Relaxed structures from a DFT study of an O vacancy near the interface of amorphous SiO2 on amorphous InGaZnO4 (model 2)

They can include metastable forms and reference structures, such as a clean host or a free molecule. Learned potentials proposed many of the starting structures, and made any amorphous part.

A periodic cell (Ga20In20O149Si35Zn20, charge +1, net moment 1 μB), relaxed in r2SCAN:
244
Lattice="11 0 0 0 11 0 0 0 26.7144" pbc="T T T"
In 8.402 5.701 0.067
In 10.98 9.035 0.081
Zn 9.032 1.158 0.237
O 6.969 1.401 0.175
O 3.551 9.047 0.161
O 7.276 3.886 0.511
Zn 10.764 3.51 0.599
O 6.709 6.819 0.713
Zn 5.869 0.046 0.856
O 6.802 9.395 0.918
O 9.735 10.56 1.047
Ga 2.572 10.506 1.107
Zn 2.647 7.556 1.223
O 9.727 7.834 1.33
Zn 2.429 2.537 1.687
O 3.92 6.211 1.66
O 4.266 0.038 1.805
O 9.584 2.403 1.804
O 1.444 9.182 1.812
O 1.086 4.049 2.002
O 9.098 5.275 2.087
O 1.7 0.847 2.18
In 8.483 9.231 2.305
Zn 10.634 0.721 2.418
Zn 10.682 6.582 2.376
In 5.699 6.567 2.535
In 7.851 3.316 2.594
O 3.648 3.339 2.897
O 1.473 6.84 2.941
In 2.804 5.224 3.159
O 7.428 7.57 3.419
Ga 4.609 10.233 3.458
O 6.723 5.007 3.634
Ga 1.646 8.6 3.626
In 0.021 3.645 3.731
O 3.555 8.74 3.691
O 6.418 10.219 3.725
O 9.032 10.71 3.678
Ga 8.473 5.91 3.8
O 0.212 1.681 4.187
Zn 4.602 2.369 4.172
Zn 1.968 0.844 4.28
O 9.121 4.024 4.41
O 4.409 6.211 4.401
O 10.02 6.706 4.42
O 3.929 0.582 4.544
O 1.007 10.05 4.626
Ga 7.57 0.105 4.918
O 1.521 4.649 5.049
Zn 10.278 0.228 5.139
Zn 6.776 8.427 5.076
Ga 5.704 5.107 5.317
Ga 3.688 7.671 5.437
O 1.768 7.777 5.534
O 4.53 3.627 5.67
O 8.732 1.275 5.829
O 5.019 8.957 5.934
O 8.075 9.531 6.039
In 0.198 6.351 6.122
O 6.577 6.677 6.136
O 2.327 1.828 6.24
Ga 2.684 3.655 6.172
O 6.251 0.909 6.298
In 9.052 3.268 6.432
O 7.031 4.199 6.381
Ga 1.11 9.474 6.464
In 4.385 10.979 6.564
O 0.029 10.97 6.946
O 3.936 6.658 7.025
O 9.524 5.313 7.119
Zn 6.12 2.715 7.277
Ga 7.712 5.778 7.315
O 2.713 9.859 7.271
Ga 0.903 1.497 7.434
O 10.901 3.037 7.443
O 10.799 8.345 7.381
Zn 5.514 7.716 7.528
Ga 8.974 8.881 7.511
Zn 7.928 0.578 7.569
O 2.735 4.141 7.93
O 8.021 2.419 8.197
O 1.021 6.136 8.175
O 8.156 7.428 8.293
Ga 2.925 5.994 8.383
O 4.413 0.636 8.593
Zn 0.044 4.501 8.729
O 8.387 10.145 8.766
Zn 3.332 2.53 8.872
O 5.365 3.087 9.002
O 5.392 8.793 9.031
O 1.679 1.434 9.099
O 7.16 5.275 9.06
Ga 0.616 7.852 9.205
In 3.494 9.74 9.209
O 2.535 7.756 9.543
O 4.153 5.791 9.804
Ga 8.682 6.22 9.792
Ga 8.598 2.765 9.89
Ga 5.628 4.668 9.922
O 0.502 9.611 10.007
O 9.947 1.529 10.141
Zn 9.817 10.581 10.053
O 9.475 4.44 10.174
O 10.274 7.134 10.212
In 6.959 8.948 10.348
In 5.242 1.365 10.454
Ga 0.683 1.999 10.516
O 1.015 3.834 10.795
O 3.662 2.665 10.851
O 7.333 2.175 11.125
Ga 3.676 7.096 11.14
O 3.468 10.622 11.083
O 7.844 7.138 11.17
O 6.067 10.651 11.318
O 8.69 9.755 11.515
Ga 2.705 3.937 11.658
O 5.887 4.756 11.747
In 1.539 10.13 11.748
Zn 10.555 4.689 11.926
O 5.287 7.899 11.854
O 0.884 1.118 12.1
O 2.966 5.7 12.238
In 9.63 7.966 12.247
O 2.687 8.282 12.277
In 7.592 0.409 12.473
Zn 6.894 3.411 12.695
O 10.766 6.329 12.826
In 6.668 6.424 12.777
In 4.358 9.659 12.792
Zn 1.451 7.057 13.181
O 0.281 9.084 13.292
O 2.549 3.432 13.421
O 6.149 1.856 13.491
O 8.063 4.762 13.523
O 10.32 3.488 13.598
O 8.996 0.753 13.832
O 8.143 7.6 13.821
O 2.426 10.497 13.803
In 0.918 2.113 13.9
O 5.612 10.491 14.187
In 3.441 5.073 14.275
O 5.255 6.224 14.4
Si 1.118 9.864 14.488
Si 9.155 4.12 14.572
Si 5.594 1.006 14.768
O 0.156 0.082 15.002
Si 9.511 0.008 15.14
O 2.15 6.51 15.074
O 4.13 1.53 15.233
O 8.93 9.527 15.314
O 8.275 3.044 15.411
Si 8.152 8.126 15.354
O 4.009 8.243 15.599
O 1.619 2.479 15.739
O 9.836 5.034 15.744
Si 5.28 7.237 15.704
O 6.587 8.14 15.8
O 1.414 8.915 15.752
O 6.584 1.173 16.053
Si 3.143 2.408 16.148
Si 2.505 7.771 16.052
O 3.859 3.981 16.158
O 9.177 0.815 16.488
Si 7.973 1.885 16.492
O 8.884 7.269 16.491
O 5.064 6.221 16.947
Si 9.382 5.857 17.074
Si 4.63 4.745 17.432
O 2.542 7.513 17.629
O 3.157 1.937 17.678
O 5.898 3.891 17.86
O 8.191 5.108 17.874
O 7.979 2.459 17.996
O 10.538 6.158 18.163
O 0.74 0.77 18.422
Si 7.386 3.862 18.508
O 3.616 4.832 18.657
Si 2.012 1.757 18.801
Si 2.562 7.911 19.2
O 1.394 3.176 19.264
O 9.86 9.762 19.271
O 2.974 9.449 19.458
Si 10.846 0.041 19.578
Si 10.842 6.534 19.72
O 1.113 7.522 19.774
O 2.885 1.069 19.984
O 3.633 7.038 20.018
O 7.371 3.898 20.116
Si 3.784 5.447 20.158
O 9.912 1.121 20.37
O 9.675 7.409 20.446
O 0.116 5.134 20.509
Si 2.548 10.591 20.538
Si 9.284 8.974 20.616
O 0.95 10.5 20.648
Si 1.252 3.98 20.662
O 5.246 5.236 20.735
O 2.645 4.729 21.042
O 7.692 9.035 20.977
Si 6.498 4.46 21.363
Si 9.39 0.573 21.815
O 0.981 2.85 21.789
O 7.769 0.522 21.93
O 9.814 9.959 21.855
O 3.18 10.448 21.991
O 5.899 3.248 22.247
O 7.354 5.489 22.236
Si 7.236 9.993 22.236
O 5.644 9.861 22.323
O 10.043 1.498 22.964
Si 4.396 10.6 23.017
Si 0.468 2.247 23.186
O 4.856 1.106 23.354
O 9.626 4.95 23.395
O 8.863 7.378 23.383
Si 8.276 5.86 23.507
Si 5.316 2.622 23.595
O 7.824 9.689 23.728
O 1.393 1.198 24.033
O 3.972 3.375 24.171
O 0.496 3.465 24.238
O 0.938 6.005 24.272
Si 8.879 8.646 24.391
O 3.915 9.926 24.399
Si 10.79 4.879 24.487
O 6.466 2.762 24.746
O 3.21 7.359 24.809
O 7.557 5.6 24.902
O 10.295 9.2 24.866
Si 2.049 6.379 25.387
Si 4.013 8.654 25.377
O 5.591 8.291 25.458
Si 1.223 1.258 25.656
Si 3.474 3.532 25.697
O 8.181 8.127 25.797
O 2.753 4.962 25.904
O 10.254 4.895 26.044
O 10.804 1.819 26.212
O 2.399 2.361 26.247
O 1.546 10.806 26.283
Si 6.368 2.865 26.361
Si 6.755 8.177 26.541
O 1.291 7.153 26.59
O 4.77 3.178 26.657

A periodic cell (Ga20In20O149Si35Zn20), relaxed in r2SCAN:
244
Lattice="11 0 0 0 11 0 0 0 26.7144" pbc="T T T"
In 8.4 5.647 0.133
In 10.985 9.021 0.055
O 6.955 1.385 0.187
O 3.546 9.031 0.15
Zn 9.032 1.181 0.255
Zn 10.789 3.497 0.642
O 7.246 3.86 0.61
O 6.732 6.817 0.737
Zn 5.836 0.029 0.844
O 6.769 9.383 0.901
O 9.735 10.546 0.965
Ga 2.538 10.498 1.102
Zn 2.655 7.542 1.241
O 9.749 7.83 1.32
O 3.956 6.227 1.684
O 4.219 0.065 1.764
O 9.573 2.429 1.818
Zn 2.469 2.499 1.774
O 1.44 9.16 1.807
O 1.116 4.015 2.038
O 9.128 5.3 2.116
O 1.633 0.838 2.165
In 8.489 9.235 2.244
Zn 10.585 0.72 2.434
Zn 10.699 6.577 2.383
In 5.72 6.649 2.584
In 7.792 3.241 2.722
O 3.704 3.327 2.932
O 1.495 6.821 2.947
In 2.848 5.211 3.183
O 7.444 7.671 3.446
Ga 4.566 10.296 3.447
O 8.963 10.849 3.494
Ga 1.629 8.585 3.635
O 6.751 5.068 3.652
O 3.539 8.788 3.693
O 6.381 10.352 3.693
In 0.021 3.597 3.751
Ga 8.487 5.957 3.816
Ga 7.42 0.882 4.183
Zn 4.771 2.381 4.194
Zn 1.879 0.813 4.277
O 0.143 1.639 4.27
O 9.14 4.077 4.428
O 4.433 6.283 4.408
O 10.037 6.759 4.432
O 3.833 0.642 4.479
O 0.898 10.011 4.606
O 1.533 4.636 5.052
Zn 6.895 8.77 5.066
Zn 10.029 0.095 5.168
Ga 5.726 5.195 5.342
Ga 3.724 7.748 5.441
O 1.793 7.792 5.534
O 8.566 1.376 5.607
O 4.537 3.711 5.628
O 5.047 9.067 5.918
In 0.232 6.347 6.106
O 6.65 6.775 6.121
O 8.319 9.615 6.079
O 6.072 1.106 6.228
Ga 2.724 3.654 6.16
O 2.371 1.821 6.297
In 9.022 3.264 6.425
O 7.029 4.264 6.413
In 4.272 0.117 6.529
Ga 1.078 9.493 6.452
O 10.977 10.992 6.918
O 3.977 6.722 7.027
O 9.543 5.331 7.136
Zn 7.764 0.409 7.206
Zn 6.13 2.756 7.308
Ga 7.73 5.832 7.32
O 2.684 9.893 7.251
Ga 0.878 1.502 7.412
O 10.887 3.045 7.408
O 10.852 8.344 7.429
Zn 5.579 7.801 7.463
Ga 9.034 8.877 7.57
O 2.793 4.15 7.915
O 8.029 2.288 8.12
O 1.056 6.122 8.161
Ga 2.965 5.999 8.358
O 8.194 7.441 8.359
O 4.397 0.639 8.609
Zn 10.984 4.534 8.665
O 8.334 10.171 8.754
Zn 3.321 2.526 8.876
O 5.383 3.097 9.037
O 5.406 8.767 9.037
O 1.649 1.45 9.086
O 7.174 5.278 9.064
Ga 0.64 7.835 9.211
In 3.523 9.73 9.174
O 2.553 7.765 9.539
Ga 8.586 2.712 9.802
O 4.152 5.785 9.813
Ga 8.699 6.195 9.814
Ga 5.643 4.687 9.928
O 0.478 9.592 10.019
Zn 9.81 10.598 9.983
O 9.475 4.4 10.145
O 9.948 1.526 10.164
O 10.32 7.076 10.232
In 7.029 8.976 10.275
In 5.258 1.361 10.44
Ga 0.679 2.008 10.521
O 1.026 3.827 10.84
O 3.651 2.633 10.859
O 7.345 2.172 11.099
Ga 3.678 7.097 11.136
O 3.471 10.596 11.065
O 7.865 7.147 11.176
O 6.083 10.638 11.309
O 8.726 9.758 11.499
Ga 2.722 3.926 11.666
In 1.543 10.123 11.733
O 5.896 4.762 11.759
Zn 10.56 4.689 11.909
O 5.28 7.879 11.87
O 0.894 1.112 12.101
O 2.971 5.695 12.243
In 9.648 7.966 12.239
O 2.679 8.274 12.276
In 7.634 0.414 12.425
Zn 6.92 3.406 12.671
In 6.677 6.439 12.772
In 4.381 9.658 12.758
O 10.758 6.314 12.852
Zn 1.45 7.046 13.172
O 0.287 9.079 13.298
O 2.589 3.427 13.438
O 6.185 1.844 13.478
O 8.076 4.754 13.531
O 10.334 3.474 13.605
O 8.982 0.725 13.85
O 8.156 7.605 13.831
O 2.434 10.498 13.797
In 0.946 2.111 13.892
O 5.6 10.48 14.189
In 3.466 5.087 14.266
O 5.279 6.229 14.418
Si 1.131 9.863 14.482
Si 9.17 4.11 14.573
Si 5.615 0.998 14.75
O 0.167 0.079 15.004
O 2.166 6.508 15.083
Si 9.524 10.993 15.149
O 4.157 1.545 15.22
O 8.29 3.043 15.428
Si 8.165 8.118 15.365
O 8.967 9.506 15.356
O 4.023 8.244 15.622
O 1.638 2.474 15.74
Si 5.296 7.244 15.717
O 9.854 5.019 15.753
O 6.6 8.153 15.814
O 1.43 8.919 15.753
O 6.597 1.159 16.045
Si 3.167 2.415 16.134
Si 2.516 7.773 16.056
O 3.881 3.988 16.158
O 9.191 0.807 16.496
Si 7.982 1.872 16.492
O 8.868 7.238 16.506
O 5.085 6.228 16.964
Si 9.402 5.838 17.081
Si 4.65 4.747 17.432
O 2.545 7.519 17.638
O 3.184 1.939 17.666
O 5.922 3.901 17.867
O 8.242 5.075 17.916
O 7.974 2.432 18.006
O 10.568 6.165 18.157
O 0.767 0.76 18.409
Si 7.403 3.84 18.526
O 3.634 4.819 18.659
Si 2.037 1.752 18.784
Si 2.583 7.902 19.211
O 1.409 3.165 19.256
O 9.893 9.751 19.258
O 3 9.436 19.484
Si 10.871 0.036 19.566
Si 10.861 6.525 19.718
O 1.141 7.502 19.797
O 2.913 1.065 19.966
O 3.662 7.024 20.016
O 7.371 3.867 20.137
Si 3.796 5.431 20.161
O 9.93 1.114 20.35
O 9.693 7.403 20.439
O 0.119 5.116 20.5
Si 2.572 10.597 20.543
Si 9.303 8.969 20.602
O 0.974 10.507 20.645
Si 1.258 3.965 20.657
O 5.248 5.2 20.756
O 2.645 4.724 21.037
O 7.709 9.034 20.953
Si 6.496 4.42 21.389
Si 9.404 0.569 21.796
O 0.993 2.832 21.78
O 9.831 9.957 21.836
O 7.783 0.518 21.9
O 3.201 10.489 21.999
Si 7.25 9.99 22.215
O 5.898 3.205 22.27
O 7.335 5.444 22.281
O 5.657 9.865 22.298
O 10.048 1.496 22.946
Si 4.421 10.591 23.03
Si 0.476 2.238 23.183
O 4.901 1.078 23.425
O 9.615 4.936 23.422
O 8.818 7.359 23.378
Si 8.262 5.837 23.546
Si 5.332 2.609 23.642
O 7.841 9.69 23.703
O 1.39 1.188 24.033
O 3.975 3.353 24.193
O 0.503 3.46 24.224
O 0.927 5.99 24.287
Si 8.875 8.63 24.382
O 3.93 9.879 24.383
Si 10.784 4.86 24.51
O 6.476 2.794 24.791
O 3.202 7.33 24.801
O 10.314 9.145 24.825
O 7.566 5.588 24.955
Si 2.045 6.357 25.398
Si 4.012 8.617 25.378
O 5.584 8.23 25.452
Si 1.215 1.252 25.661
Si 3.465 3.507 25.72
O 8.175 8.152 25.792
O 2.747 4.94 25.914
O 10.255 4.863 26.063
O 10.802 1.827 26.205
O 2.397 2.335 26.251
O 1.535 10.787 26.264
Si 6.36 2.859 26.415
Si 6.752 8.154 26.536
O 1.298 7.135 26.601
O 4.757 3.161 26.684

A periodic cell (Ga20In20O149Si35Zn20, charge +1, net moment 1 μB), relaxed in r2SCAN:
244
Lattice="11 0 0 0 11 0 0 0 26.7144" pbc="T T T"
In 8.393 5.686 0.062
In 10.953 9.049 0.095
Zn 9.021 1.202 0.236
O 6.962 1.412 0.187
O 3.529 9.008 0.174
O 7.262 3.894 0.515
Zn 10.856 3.519 0.574
O 6.703 6.814 0.721
Zn 5.859 0.047 0.843
O 6.796 9.402 0.912
Ga 2.555 10.476 1.083
O 9.713 10.601 1.062
Zn 2.616 7.515 1.253
O 9.71 7.893 1.374
O 3.91 6.168 1.665
O 4.24 0.041 1.763
Zn 2.578 2.498 1.769
O 9.626 2.473 1.79
O 1.413 9.179 1.823
O 1.185 4.009 1.994
O 1.683 0.851 2.12
O 9.097 5.312 2.086
Zn 10.661 0.788 2.336
In 8.447 9.28 2.336
Zn 10.666 6.626 2.392
In 5.686 6.57 2.54
In 7.858 3.332 2.602
O 1.469 6.818 2.954
O 3.71 3.265 3.081
In 2.835 5.183 3.19
O 7.399 7.599 3.422
Ga 4.543 10.236 3.428
Ga 1.585 8.597 3.641
In 0.021 3.677 3.672
O 6.72 5.034 3.662
O 3.491 8.743 3.686
O 8.87 10.808 3.683
Ga 8.452 5.957 3.793
O 6.33 10.189 3.768
Zn 1.902 0.845 4.203
O 0.195 1.711 4.159
Zn 4.728 2.309 4.417
O 9.145 4.072 4.396
O 4.406 6.269 4.397
O 9.988 6.774 4.419
O 3.759 0.529 4.484
O 0.872 10.054 4.632
Ga 7.447 0.186 4.98
Zn 10.197 0.273 5.039
O 1.473 4.68 5.064
Zn 6.708 8.485 5.058
Ga 5.68 5.154 5.345
Ga 3.644 7.708 5.427
O 1.723 7.82 5.543
O 4.467 3.768 5.743
O 5.969 1.255 5.806
O 8.687 1.336 5.85
O 4.937 9.017 5.979
In 0.163 6.378 6.113
O 7.974 9.589 6.07
Ga 2.656 3.727 6.194
O 6.55 6.726 6.157
O 2.367 1.878 6.272
In 9.055 3.363 6.406
O 7.027 4.232 6.396
In 4.273 0.056 6.491
Ga 1.002 9.512 6.464
O 10.893 0.086 6.958
O 3.896 6.691 7.013
O 9.496 5.381 7.114
Zn 6.246 2.629 7.262
Ga 7.678 5.808 7.334
O 2.577 9.976 7.282
Ga 0.941 1.537 7.419
O 10.73 8.39 7.375
O 10.888 3.053 7.455
Zn 5.478 7.756 7.52
Ga 8.88 8.88 7.512
Zn 8.89 0.686 7.703
O 2.628 4.179 7.984
O 8.091 2.405 8.193
O 0.998 6.189 8.168
Ga 2.914 6.043 8.39
O 8.088 7.45 8.351
O 4.475 0.614 8.514
Zn 3.368 2.568 8.84
Zn 0.197 4.472 8.763
O 8.495 10.156 8.803
O 5.4 3.073 8.949
O 1.723 1.443 9.079
O 7.205 5.226 9.08
O 5.364 8.755 9.075
Ga 0.603 7.867 9.195
In 3.488 9.752 9.16
O 2.542 7.757 9.537
O 4.184 5.793 9.78
Ga 8.711 6.191 9.803
Ga 8.617 2.782 9.902
Ga 5.643 4.647 9.906
O 0.535 9.614 10.008
O 9.968 1.496 10.052
O 9.517 4.428 10.202
O 10.274 7.151 10.219
Zn 9.834 10.52 10.19
In 5.292 1.351 10.379
In 6.965 8.9 10.353
Ga 0.698 1.972 10.487
O 3.722 2.671 10.817
O 1.044 3.813 10.769
O 3.482 10.628 11.041
O 7.359 2.154 11.123
Ga 3.716 7.093 11.122
O 7.866 7.097 11.19
O 6.072 10.639 11.29
Ga 2.743 3.924 11.632
O 8.667 9.713 11.574
O 5.892 4.736 11.736
In 1.576 10.116 11.741
Zn 10.582 4.661 11.938
O 5.327 7.887 11.856
O 0.866 1.097 12.076
O 2.995 5.689 12.217
In 9.641 7.924 12.274
O 2.733 8.279 12.267
In 7.553 0.377 12.511
Zn 6.909 3.395 12.677
In 4.394 9.667 12.746
O 10.81 6.304 12.825
In 6.683 6.392 12.785
Zn 1.49 7.052 13.162
O 0.31 9.062 13.277
O 2.565 3.413 13.391
O 6.154 1.866 13.505
O 8.077 4.731 13.526
O 10.338 3.467 13.604
O 8.992 0.729 13.832
O 8.166 7.549 13.843
O 2.438 10.501 13.785
In 0.939 2.09 13.881
O 5.653 10.493 14.151
In 3.451 5.052 14.263
O 5.263 6.207 14.398
Si 1.136 9.852 14.473
Si 9.169 4.096 14.578
Si 5.607 1 14.772
O 0.164 0.066 14.983
O 2.171 6.497 15.064
Si 9.52 10.983 15.134
O 4.136 1.494 15.242
O 8.954 9.495 15.306
O 8.3 3.018 15.423
Si 8.165 8.099 15.366
O 4.025 8.23 15.607
O 1.634 2.47 15.718
O 9.841 5.024 15.746
Si 5.291 7.22 15.703
O 1.436 8.907 15.737
O 6.596 8.13 15.794
Si 2.519 7.758 16.047
O 6.596 1.151 16.056
Si 3.152 2.388 16.147
O 3.876 3.956 16.148
O 9.187 0.78 16.488
Si 7.989 1.857 16.498
O 8.878 7.249 16.519
O 5.08 6.199 16.943
Si 9.39 5.834 17.085
Si 4.644 4.722 17.425
O 2.538 7.502 17.625
O 3.15 1.919 17.677
O 5.912 3.867 17.854
O 8.21 5.072 17.888
O 7.988 2.425 18.005
O 10.547 6.141 18.17
O 0.735 0.754 18.424
Si 7.395 3.83 18.516
O 3.625 4.807 18.646
Si 2.008 1.74 18.803
Si 2.565 7.896 19.198
O 1.392 3.16 19.262
O 9.854 9.747 19.278
O 2.978 9.432 19.462
Si 10.843 0.024 19.583
Si 10.846 6.521 19.727
O 1.119 7.506 19.779
O 2.883 1.051 19.985
O 3.64 7.017 20.003
O 7.368 3.862 20.123
Si 3.789 5.426 20.147
O 9.912 1.105 20.376
O 0.119 5.12 20.515
O 9.678 7.396 20.453
Si 2.547 10.573 20.542
Si 9.281 8.96 20.626
O 0.95 10.48 20.648
Si 1.253 3.964 20.662
O 5.25 5.214 20.724
O 2.649 4.712 21.032
O 7.689 9.021 20.988
Si 6.495 4.437 21.366
Si 9.39 0.56 21.822
O 0.984 2.833 21.786
O 7.768 0.509 21.938
O 9.814 9.946 21.862
O 3.176 10.431 21.997
O 7.352 5.472 22.231
Si 7.231 9.982 22.246
O 5.888 3.234 22.256
O 5.639 9.856 22.334
O 10.043 1.49 22.967
Si 4.387 10.587 23.031
Si 0.47 2.238 23.186
O 4.837 1.097 23.368
O 9.622 4.939 23.39
O 8.854 7.367 23.384
Si 8.271 5.847 23.503
Si 5.3 2.614 23.605
O 7.816 9.675 23.738
O 1.396 1.19 24.031
O 3.961 3.373 24.179
O 0.499 3.462 24.231
O 0.929 6.006 24.268
Si 8.87 8.631 24.398
O 3.905 9.908 24.412
Si 10.787 4.874 24.48
O 6.446 2.757 24.759
O 3.204 7.338 24.816
O 7.551 5.583 24.897
O 10.283 9.191 24.874
Si 2.032 6.371 25.395
Si 4.003 8.632 25.389
O 5.584 8.283 25.469
Si 1.226 1.243 25.655
Si 3.454 3.521 25.704
O 8.177 8.104 25.803
O 2.721 4.945 25.909
O 10.254 4.888 26.038
O 10.809 1.815 26.207
O 2.405 2.332 26.248
O 1.527 10.776 26.264
Si 6.352 2.871 26.374
O 1.27 7.145 26.596
Si 6.751 8.171 26.55
O 4.751 3.182 26.676

A periodic cell (Ga20In20O149Si35Zn20, charge +2), relaxed in r2SCAN:
244
Lattice="11 0 0 0 11 0 0 0 26.7144" pbc="T T T"
O 4.731 3.229 0.003
In 10.969 9.079 0.086
Zn 9.011 1.199 0.205
O 3.542 9.02 0.186
O 6.94 1.485 0.316
O 7.229 3.982 0.527
Zn 10.886 3.529 0.564
O 6.703 6.85 0.711
Zn 5.836 0.055 0.84
O 6.822 9.444 0.874
Ga 2.555 10.48 1.096
O 9.717 10.625 1.056
Zn 2.632 7.521 1.246
O 9.714 7.933 1.367
O 3.917 6.149 1.638
O 9.563 2.461 1.739
O 4.234 0.056 1.786
Zn 2.59 2.49 1.762
O 1.419 9.181 1.836
O 1.172 3.994 2.016
O 9.108 5.421 2.039
O 1.68 0.855 2.134
Zn 10.656 0.805 2.331
In 8.447 9.311 2.321
Zn 10.709 6.673 2.356
In 8.042 3.603 2.466
In 5.693 6.547 2.509
O 1.5 6.812 2.944
O 3.713 3.247 3.094
In 2.86 5.178 3.173
O 7.386 7.587 3.418
Ga 4.543 10.221 3.435
O 6.754 4.959 3.589
Ga 1.599 8.591 3.649
O 3.511 8.712 3.675
O 8.854 10.831 3.677
In 0.112 3.697 3.77
Ga 8.481 6.034 3.801
O 6.332 10.189 3.762
O 0.169 1.706 4.137
Zn 1.881 0.824 4.213
O 9.165 4.076 4.335
O 4.449 6.245 4.368
O 10.034 6.798 4.395
O 3.732 0.471 4.524
Zn 4.583 2.274 4.516
O 0.865 10.045 4.634
Ga 7.449 0.158 5.011
Zn 10.188 0.263 5.04
O 1.502 4.722 5.083
Zn 6.703 8.47 5.058
Ga 5.689 5.124 5.336
Ga 3.659 7.679 5.417
O 1.744 7.821 5.537
O 5.963 1.249 5.795
O 4.45 3.78 5.769
O 8.684 1.334 5.852
O 4.953 8.982 5.976
In 0.16 6.419 6.138
O 6.558 6.697 6.121
O 7.979 9.569 6.053
O 2.345 1.919 6.226
Ga 2.647 3.762 6.241
In 9.06 3.362 6.392
O 7.032 4.204 6.359
Ga 1.014 9.521 6.471
In 4.317 10.997 6.519
O 10.906 0.098 6.945
O 9.482 5.386 7.014
O 3.907 6.651 6.992
Zn 6.266 2.613 7.273
Ga 7.686 5.799 7.314
O 2.59 9.968 7.29
Ga 0.95 1.551 7.403
O 10.906 3.076 7.424
O 10.732 8.395 7.357
Zn 5.486 7.716 7.527
Ga 8.876 8.879 7.518
Zn 8.941 0.709 7.733
O 2.604 4.189 8.032
O 8.104 2.418 8.185
O 0.993 6.195 8.167
O 8.089 7.432 8.323
Ga 2.919 6.072 8.406
O 4.488 0.608 8.519
Zn 0.313 4.428 8.795
O 8.506 10.163 8.787
Zn 3.382 2.559 8.854
O 5.398 3.076 8.939
O 1.732 1.45 9.059
O 7.217 5.208 9.051
O 5.37 8.758 9.052
Ga 0.6 7.869 9.204
In 3.49 9.749 9.181
O 2.541 7.75 9.53
O 4.215 5.818 9.768
Ga 8.711 6.177 9.801
Ga 8.626 2.782 9.904
Ga 5.655 4.649 9.899
O 9.976 1.481 10.003
O 0.535 9.617 9.998
O 9.523 4.423 10.2
O 10.255 7.166 10.207
Zn 9.818 10.501 10.206
In 5.316 1.357 10.389
In 6.928 8.875 10.392
Ga 0.701 1.943 10.48
O 3.733 2.659 10.821
O 1.048 3.791 10.75
O 7.367 2.139 11.116
Ga 3.725 7.076 11.143
O 3.468 10.616 11.054
O 7.854 7.072 11.183
O 6.059 10.633 11.293
Ga 2.743 3.902 11.639
O 8.648 9.694 11.575
O 5.908 4.723 11.722
In 1.563 10.096 11.749
Zn 10.572 4.638 11.942
O 5.33 7.889 11.861
O 0.851 1.081 12.072
O 3.005 5.665 12.213
In 9.631 7.908 12.277
O 2.729 8.258 12.267
In 7.527 0.35 12.538
Zn 6.918 3.382 12.677
O 10.814 6.292 12.801
In 6.684 6.371 12.797
In 4.371 9.659 12.772
Zn 1.484 7.04 13.178
O 0.305 9.045 13.277
O 2.542 3.399 13.39
O 6.142 1.865 13.5
O 8.078 4.721 13.524
O 10.333 3.458 13.601
O 8.993 0.719 13.824
O 8.163 7.534 13.84
O 2.431 10.482 13.787
In 0.922 2.072 13.888
O 5.66 10.495 14.143
In 3.434 5.032 14.276
O 5.247 6.193 14.389
Si 1.126 9.837 14.479
Si 9.167 4.089 14.583
Si 5.599 1.001 14.774
O 0.158 0.055 14.978
O 2.159 6.486 15.067
Si 9.512 10.972 15.131
O 4.125 1.483 15.24
O 8.945 9.483 15.292
O 8.3 3.007 15.421
Si 8.156 8.088 15.364
O 4.012 8.221 15.593
O 1.625 2.457 15.719
O 9.837 5.021 15.745
Si 5.278 7.209 15.695
O 1.422 8.892 15.741
O 6.583 8.12 15.776
O 6.59 1.149 16.053
Si 2.511 7.747 16.053
Si 3.141 2.374 16.152
O 3.865 3.943 16.15
O 9.179 0.766 16.485
Si 7.985 1.848 16.5
O 8.862 7.239 16.519
O 5.064 6.191 16.934
Si 9.385 5.829 17.088
Si 4.639 4.712 17.425
O 2.54 7.502 17.63
O 3.14 1.907 17.68
O 5.913 3.861 17.841
O 8.214 5.06 17.895
O 7.986 2.414 18.005
O 10.543 6.149 18.168
O 0.722 0.751 18.431
Si 7.391 3.819 18.513
O 3.626 4.795 18.651
Si 1.996 1.736 18.807
Si 2.565 7.891 19.206
O 1.38 3.158 19.261
O 9.839 9.752 19.289
O 2.975 9.427 19.48
Si 10.833 0.024 19.592
Si 10.839 6.522 19.727
O 1.119 7.498 19.785
O 2.87 1.051 19.991
O 3.644 7.009 20.004
O 7.352 3.843 20.12
Si 3.78 5.417 20.151
O 9.908 1.105 20.395
O 0.1 5.117 20.514
O 9.673 7.397 20.457
Si 2.537 10.573 20.549
Si 9.271 8.959 20.633
Si 1.238 3.965 20.657
O 5.231 5.189 20.748
O 0.94 10.475 20.655
O 2.631 4.714 21.032
O 7.679 9.021 21.001
Si 6.499 4.436 21.364
Si 9.388 0.557 21.837
O 0.973 2.837 21.79
O 9.803 9.94 21.879
O 7.766 0.51 21.964
O 3.164 10.451 22.009
O 7.372 5.498 22.185
O 5.936 3.251 22.309
Si 7.22 9.984 22.253
O 5.628 9.869 22.35
O 10.046 1.482 22.988
Si 4.376 10.607 23.037
Si 0.469 2.239 23.188
O 4.835 1.113 23.387
O 9.624 4.927 23.38
O 8.889 7.363 23.382
Si 8.28 5.85 23.465
Si 5.314 2.622 23.634
O 7.798 9.66 23.75
O 1.402 1.198 24.041
O 3.978 3.395 24.205
O 0.505 3.463 24.242
O 0.916 6.022 24.27
Si 8.879 8.633 24.383
O 3.889 9.934 24.424
Si 10.787 4.874 24.469
O 6.44 2.736 24.819
O 3.194 7.355 24.83
O 7.537 5.577 24.851
O 10.274 9.216 24.88
Si 2.017 6.389 25.396
Si 3.996 8.653 25.387
O 5.58 8.308 25.455
Si 1.233 1.252 25.659
Si 3.446 3.545 25.717
O 8.182 8.075 25.791
O 2.694 4.959 25.918
O 10.248 4.892 26.034
O 10.82 1.825 26.227
O 2.409 2.343 26.265
O 1.529 10.785 26.277
Si 6.325 2.91 26.42
Si 6.749 8.201 26.529
O 1.26 7.162 26.605
In 8.414 5.792 26.693
